Relaxed crystal structures

Ti6Ni7 (R-3m), relaxed in r2SCAN:
{"group": "R-3m", "cell": {"a": 4.756, "c": 25.832}, "sites": [["Ni", "3a", 0, 0, 0], ["Ni", "18h", 0.8319, 0.1681, 0.2565], ["Ti", "6c", 0, 0, 0.1664], ["Ti", "6c", 0, 0, 0.3405], ["Ti", "6c", 0, 0, 0.4494]]}

Ti4Ta2Ni7 (R-3m), relaxed in r2SCAN:
{"group": "R-3m", "cell": {"a": 4.781, "c": 25.949}, "sites": [["Ni", "3a", 0, 0, 0], ["Ni", "18h", 0.8324, 0.1676, 0.2574], ["Ta", "6c", 0, 0, 0.1671], ["Ti", "6c", 0, 0, 0.3421], ["Ti", "6c", 0, 0, 0.4492]]}

Ti8Ni9Si2 (P-6m2), relaxed in r2SCAN:
{"group": "P-6m2", "cell": {"a": 4.799, "c": 12.221}, "sites": [["Ti", "1c", "1/3", "2/3", 0], ["Ti", "1e", "2/3", "1/3", 0], ["Ti", "2g", 0, 0, 0.1023], ["Ti", "2g", 0, 0, 0.3201], ["Ti", "2i", "2/3", "1/3", 0.3834], ["Si", "2h", "1/3", "2/3", 0.3435], ["Ni", "6n", 0.5012, 0.4988, 0.1891], ["Ni", "3k", 0.1653, 0.8347, 0.5]]}

ZrTiNi (Cmcm), relaxed in r2SCAN:
{"group": "Cmcm", "cell": {"a": 5.153, "b": 8.912, "c": 8.587}, "sites": [["Zr", "8f", 0, 0.3335, 0.0698], ["Ti", "4a", 0, 0, 0], ["Ti", "4c", 0, 0.788, 0.25], ["Ni", "8g", 0.2472, 0.0615, 0.25]]}

Ti8Ni9Ge2 (P-6m2), relaxed in r2SCAN:
{"group": "P-6m2", "cell": {"a": 4.813, "c": 12.423}, "sites": [["Ti", "1c", "1/3", "2/3", 0], ["Ti", "1e", "2/3", "1/3", 0], ["Ti", "2g", 0, 0, 0.1024], ["Ti", "2g", 0, 0, 0.3215], ["Ti", "2i", "2/3", "1/3", 0.3843], ["Ge", "2h", "1/3", "2/3", 0.341], ["Ni", "6n", 0.5019, 0.4981, 0.1837], ["Ni", "3k", 0.164, 0.836, 0.5]]}

Ti4Ni3 (P6/mmm), relaxed in r2SCAN:
{"group": "P6/mmm", "cell": {"a": 4.799, "c": 4.761}, "sites": [["Ti", "2c", "1/3", "2/3", 0], ["Ti", "2e", 0, 0, 0.248], ["Ni", "3g", 0.5, 0, 0.5]]}

Ti3VNi3 (P-6m2), relaxed in r2SCAN:
{"group": "P-6m2", "cell": {"a": 4.764, "c": 4.742}, "sites": [["V", "1c", "1/3", "2/3", 0], ["Ti", "1e", "2/3", "1/3", 0], ["Ti", "2g", 0, 0, 0.247], ["Ni", "3k", 0.4993, 0.5007, 0.5]]}
